Relaxed structures: P-3m1 Cs2PtC2(10-10) on R-3c InF3(0001)

3 cells of Cs2PtC2(10-10) on 4 of InF3(0001), with [0001] along [11-20]; the film is strained by +4.1% and −2.2% in the plane and −1.0% along its normal. The learned potential PET-MAD placed the film on the substrate, for up to three pairs of terminations. DFT then relaxed up to 6 Å on each side of the interface, with the rest of the substrate held and the rest of the film rigid, and the same atoms of each slab alone.

The interface (30 C, 30 Cs, 96 F, 32 In and 15 Pt atoms), relaxed in r2SCAN+rVV10:
203
Lattice="-2.5413 4.4017 0 -15.2481 -8.8035 0 0 0 56" pbc="T T F"
F -15.198 -4.46 6.767
F -7.574 -0.059 6.767
F -9.708 -3.313 6.869
F -10.42 -0.824 6.873
F -2.084 1.088 6.869
F -2.796 3.577 6.873
F -14.5 -6.944 7.026
F -12.957 -2.615 7.006
F -6.876 -2.542 7.026
F -5.333 1.786 7.006
F -11.975 -5.168 7.183
F -4.351 -0.766 7.183
In -16.285 -6.056 7.619
In -8.661 -1.655 7.619
In -9.869 -5.178 7.717
In -2.245 -0.776 7.717
In -12.525 -7.075 7.773
In -4.901 -2.673 7.773
F -16.228 -4.487 9.12
F -8.604 -0.086 9.12
F -13.493 -5.939 9.307
F -8.502 -2.934 9.278
F -5.869 -1.537 9.307
F -11.072 -1.382 9.266
F -0.878 1.467 9.278
F -3.448 3.019 9.266
F -10.898 -4.428 9.413
F -13.74 -3.006 9.385
F -3.274 -0.027 9.413
F -6.116 1.396 9.385
In -12.685 -4.416 10.491
In -7.638 -4.381 10.537
In -5.061 -0.015 10.491
In -0.014 0.021 10.537
F -14.38 -7.372 11.739
F -11.901 -5.869 11.739
F -14.38 -4.366 11.739
F -9.297 -4.366 11.739
F -11.839 -2.97 11.739
F -6.756 -2.97 11.739
F -9.36 -1.467 11.739
F -4.277 -1.467 11.739
F -6.756 0.036 11.739
F -1.673 0.036 11.739
F -4.215 1.431 11.739
F -1.736 2.934 11.739
In -12.707 -7.336 12.974
In -10.165 -2.934 12.974
In -5.083 -2.934 12.974
In -2.541 1.467 12.974
F -13.575 -5.905 14.209
F -16.054 -4.402 14.209
F -10.971 -4.402 14.209
F -13.575 -2.898 14.209
F -8.492 -2.899 14.209
F -11.033 -1.503 14.209
F -5.951 -1.503 14.209
F -8.43 0 14.209
F -3.347 0 14.209
F -5.951 1.503 14.209
F -0.868 1.503 14.209
F -3.409 2.898 14.209
In -15.248 -5.869 15.444
In -10.165 -5.869 15.444
In -7.624 -1.467 15.444
In -2.541 -1.467 15.444
F -14.443 -7.336 16.679
F -16.922 -5.833 16.679
F -11.839 -5.833 16.679
F -14.38 -4.438 16.679
F -9.297 -4.438 16.679
F -11.901 -2.934 16.679
F -6.819 -2.934 16.679
F -9.297 -1.431 16.679
F -4.215 -1.431 16.679
F -6.756 -0.036 16.679
F -1.673 -0.036 16.679
F -4.277 1.467 16.679
In -12.707 -4.402 17.914
In -7.624 -4.402 17.914
In -5.083 0 17.914
In 0 0 17.914
F -13.512 -5.869 19.149
F -16.116 -4.366 19.149
F -11.033 -4.366 19.149
F -13.575 -2.97 19.149
F -8.492 -2.97 19.149
F -10.971 -1.467 19.149
F -5.888 -1.467 19.149
F -8.492 0.036 19.149
F -3.409 0.036 19.149
F -5.951 1.431 19.149
F -0.868 1.431 19.149
F -3.347 2.934 19.149
In -10.191 -2.945 20.321
In -15.225 -2.945 20.392
In -5.115 -2.929 20.399
In -2.518 1.495 20.38
F -9.158 -1.488 21.375
F -6.665 0.005 21.425
F -14.357 -7.337 21.591
F -11.651 -5.932 21.574
F -11.846 -2.898 21.569
F -4.279 -1.428 21.637
F -1.684 0.024 21.587
F -4.227 1.59 21.555
F -16.87 -5.953 21.714
F -14.447 -4.412 21.671
F -9.322 -4.11 21.959
F -6.593 -2.569 22.179
In -15.131 -5.943 22.927
In -12.624 -1.54 22.945
In -4.912 3.016 22.917
In -8.598 -2.362 23.17
In -5.719 -0.636 23.183
F -10.593 -1.61 23.576
F -6.035 1.402 23.644
F -3.744 -0.058 23.709
F -7.799 -0.604 23.81
F -13.209 -6.261 23.87
F -11.052 -4.596 24.183
F -16.049 -7.058 24.297
F -14.911 -4.499 24.467
F -3.769 2.892 24.514
F -12.906 -2.747 24.587
F -8.615 -3.369 24.869
F -5.603 -1.51 24.984
In -12.92 -4.75 25.297
Cs -17.301 -4.496 26.083
Cs -10.696 -1.351 26.424
Cs -6.206 1.283 26.5
Pt -12.696 -4.845 27.834
C -11.732 -6.494 27.913
C -13.642 -3.186 27.924
C -2.075 0.11 28.542
C -7.004 -2.968 28.58
Pt -7.96 -1.314 28.62
C -8.905 0.348 28.589
Pt -3.026 1.766 28.57
C -3.997 3.412 28.553
Cs -14.98 -6.912 29.738
Cs -9.74 -4.021 29.829
Cs -4.722 -1.074 29.892
Cs -13.843 -2.923 31.455
Cs -8.745 0.088 31.692
Cs -3.719 3.028 31.673
C -14.878 -7.229 33.135
Pt -15.766 -5.523 33.124
C -9.796 -4.294 33.135
C -16.656 -3.822 33.112
Pt -10.683 -2.589 33.124
C -4.713 -1.36 33.135
C -11.573 -0.887 33.112
Pt -5.601 0.346 33.124
C -6.491 2.047 33.112
Cs -12.539 -5.315 34.726
Cs -7.456 -2.381 34.726
Cs -2.373 0.554 34.726
Cs -16.464 -4.271 36.353
Cs -11.381 -1.337 36.353
Cs -6.299 1.598 36.353
C -14.115 -2.355 37.947
C -9.032 0.58 37.947
C -3.949 3.514 37.947
C -12.337 -5.761 37.97
Pt -13.225 -4.056 37.959
C -7.254 -2.827 37.97
Pt -8.142 -1.122 37.959
C -2.171 0.107 37.97
Pt -3.059 1.813 37.959
Cs -15.08 -6.782 39.561
Cs -9.997 -3.848 39.561
Cs -4.915 -0.914 39.561
Cs -13.922 -2.804 41.188
Cs -8.84 0.13 41.188
Cs -3.757 3.065 41.188
C -14.878 -7.229 42.805
Pt -15.766 -5.523 42.794
C -9.796 -4.294 42.805
C -16.656 -3.822 42.782
Pt -10.683 -2.589 42.794
C -4.713 -1.36 42.805
C -11.573 -0.887 42.782
Pt -5.601 0.346 42.794
C -6.491 2.047 42.782
Cs -12.539 -5.315 44.397
Cs -7.456 -2.381 44.397
Cs -2.373 0.554 44.397
Cs -16.547 -4.248 45.962
Cs -11.464 -1.313 45.962
Cs -6.382 1.621 45.962
C -11.982 -6.284 47.642
C -12.61 -5.191 47.627
C -6.899 -3.349 47.642
C -7.527 -2.257 47.627
C -1.816 -0.415 47.642
C -2.444 0.678 47.627
Pt -13.565 -3.534 47.651
Pt -8.482 -0.599 47.651
Pt -3.399 2.335 47.651
Cs -15.116 -6.723 49.163
Cs -10.033 -3.788 49.163
Cs -4.95 -0.854 49.163

The strained slab of P-3m1 Cs2PtC2(10-10) alone (30 C, 30 Cs and 15 Pt atoms), relaxed in r2SCAN+rVV10:
75
Lattice="-2.5413 4.4017 0 -15.2481 -8.8035 0 0 0 35.84" pbc="T T F"
Cs -16.415 -4.3 6.787
Cs -11.328 -1.367 6.785
Cs -6.236 1.551 6.786
C -11.978 -6.108 8.224
Pt -12.932 -4.452 8.241
C -6.888 -3.187 8.223
C -13.887 -2.799 8.227
Pt -7.843 -1.532 8.241
C -1.797 -0.267 8.225
C -8.797 0.122 8.226
Pt -2.751 1.389 8.242
C -3.707 3.042 8.228
Cs -14.992 -6.742 9.923
Cs -9.911 -3.813 9.922
Cs -4.822 -0.891 9.922
Cs -13.889 -2.785 11.448
Cs -8.805 0.144 11.448
Cs -3.723 3.085 11.448
C -14.176 -8.103 13.068
C -14.94 -7.108 13.091
Pt -15.827 -5.403 13.081
C -9.093 -5.169 13.068
C -9.857 -4.174 13.091
Pt -10.745 -2.468 13.081
C -4.011 -2.234 13.068
C -4.774 -1.239 13.091
Pt -5.662 0.466 13.081
Cs -12.6 -5.195 14.683
Cs -7.517 -2.26 14.683
Cs -2.435 0.674 14.683
Cs -16.525 -4.151 16.31
Cs -11.443 -1.217 16.31
Cs -6.36 1.718 16.31
C -11.635 -6.636 17.904
C -12.398 -5.641 17.927
Pt -13.286 -3.936 17.916
C -6.552 -3.701 17.904
C -7.315 -2.707 17.927
Pt -8.203 -1.001 17.916
C -1.469 -0.767 17.904
C -2.233 0.228 17.927
Pt -3.121 1.933 17.916
Cs -15.141 -6.662 19.518
Cs -10.059 -3.727 19.518
Cs -4.976 -0.793 19.518
Cs -13.984 -2.684 21.145
Cs -8.901 0.251 21.145
Cs -3.818 3.185 21.145
C -14.176 -8.103 22.739
C -9.093 -5.169 22.739
C -4.011 -2.234 22.739
C -14.94 -7.108 22.762
Pt -15.827 -5.403 22.751
C -9.857 -4.174 22.762
Pt -10.745 -2.468 22.751
C -4.774 -1.239 22.762
Pt -5.662 0.466 22.751
Cs -12.6 -5.195 24.353
Cs -7.517 -2.26 24.353
Cs -2.435 0.674 24.353
Cs -16.608 -4.127 25.919
Cs -11.526 -1.193 25.919
Cs -6.443 1.742 25.919
C -12.043 -6.163 27.598
C -12.671 -5.071 27.584
Pt -13.626 -3.413 27.608
C -6.96 -3.229 27.598
C -7.588 -2.136 27.584
Pt -8.543 -0.479 27.608
C -1.878 -0.294 27.598
C -2.506 0.798 27.584
Pt -3.461 2.456 27.608
Cs -15.177 -6.602 29.12
Cs -10.094 -3.668 29.12
Cs -5.012 -0.733 29.12
